Relaxed surfaces of CdNi3N (Pm-3m)

Miller indices refer to the conventional cell with roughly a = 3.8 Å. A slab's termination, or an adsorbate's site, needn't be the most stable one. Unless it was free, the lattice is the bulk crystal's, which may come from another functional.

A (100) slab (2 Cd, 2 N and 6 Ni atoms), relaxed in r2SCAN with the first 5 atoms held:
10
Lattice="3.8167 0 0 0 3.8167 0 0 0 20.1051" pbc="T T F"
Cd 0 0 5.745
Ni 1.908 1.908 6.055
Ni 1.908 0 7.848
Ni 0 1.908 7.848
N 1.908 1.908 7.848
Cd 0 0 9.758
Ni 1.908 1.908 9.77
Ni 1.908 0 11.621
Ni 0 1.908 11.621
N 1.908 1.908 11.673

A (100) slab with H added as an adsorbate (4 Cd, 1 H, 4 N and 12 Ni atoms), relaxed in r2SCAN with the first 10 atoms held:
21
Lattice="3.8167 3.8167 0 -3.8167 3.8167 0 0 0 20.1051" pbc="T T F"
N -1.908 1.908 5.938
N 1.908 1.908 5.938
Ni 0 1.908 5.988
Ni -1.908 3.817 5.988
Ni 1.908 3.817 5.988
Ni 0 5.725 5.988
Cd 0 0 7.848
Ni -1.908 1.908 7.848
Ni 1.908 1.908 7.848
Cd 0 3.817 7.848
N 1.908 1.908 9.747
N -1.908 1.908 9.761
Ni -0.002 1.908 9.776
Ni -1.908 3.814 9.776
Ni 1.908 3.819 9.776
Ni 0.002 5.725 9.776
Ni -1.908 1.908 11.54
Ni 1.908 1.908 11.614
Cd 0 0 11.855
Cd 0 3.817 11.855
H 1.908 1.908 13.105

A (100) slab with H added as an adsorbate (4 Cd, 1 H, 4 N and 12 Ni atoms), relaxed in r2SCAN with the first 10 atoms held:
21
Lattice="3.8167 3.8167 0 -3.8167 3.8167 0 0 0 20.1051" pbc="T T F"
N -1.908 1.908 5.938
N 1.908 1.908 5.938
Ni 0 1.908 5.988
Ni -1.908 3.817 5.988
Ni 1.908 3.817 5.988
Ni 0 5.725 5.988
Cd 0 0 7.848
Ni -1.908 1.908 7.848
Ni 1.908 1.908 7.848
Cd 0 3.817 7.848
Ni 0.001 1.908 9.558
N -1.891 1.908 9.803
N 1.893 1.908 9.802
Ni -1.908 3.817 9.85
Ni 1.909 3.817 9.85
Ni 0.001 5.725 9.772
Ni -1.299 1.908 11.568
Ni 1.302 1.908 11.568
Cd 0.002 4.206 11.947
Cd 0.002 7.244 11.947
H 0.001 1.908 12.66

A (100) slab with H added as an adsorbate (4 Cd, 1 H, 4 N and 12 Ni atoms), relaxed in r2SCAN with the first 10 atoms held:
21
Lattice="3.8167 3.8167 0 -3.8167 3.8167 0 0 0 20.1051" pbc="T T F"
Cd 0 0 5.745
Cd 0 3.817 5.745
Ni -1.908 1.908 6.055
Ni 1.908 1.908 6.055
N -1.908 1.908 7.848
Ni 0 1.908 7.848
N 1.908 1.908 7.848
Ni -1.908 3.817 7.848
Ni 1.908 3.817 7.848
Ni 0 5.725 7.848
Cd 0 0.001 9.672
Cd 0 3.815 9.848
Ni -1.907 5.725 9.781
Ni 1.907 5.725 9.781
Ni 0 1.789 11.684
N -1.909 1.908 11.672
N 1.909 1.908 11.672
Ni -2.026 3.816 11.683
Ni 2.026 3.816 11.683
Ni 0 5.842 11.682
H 0 0.005 12.109
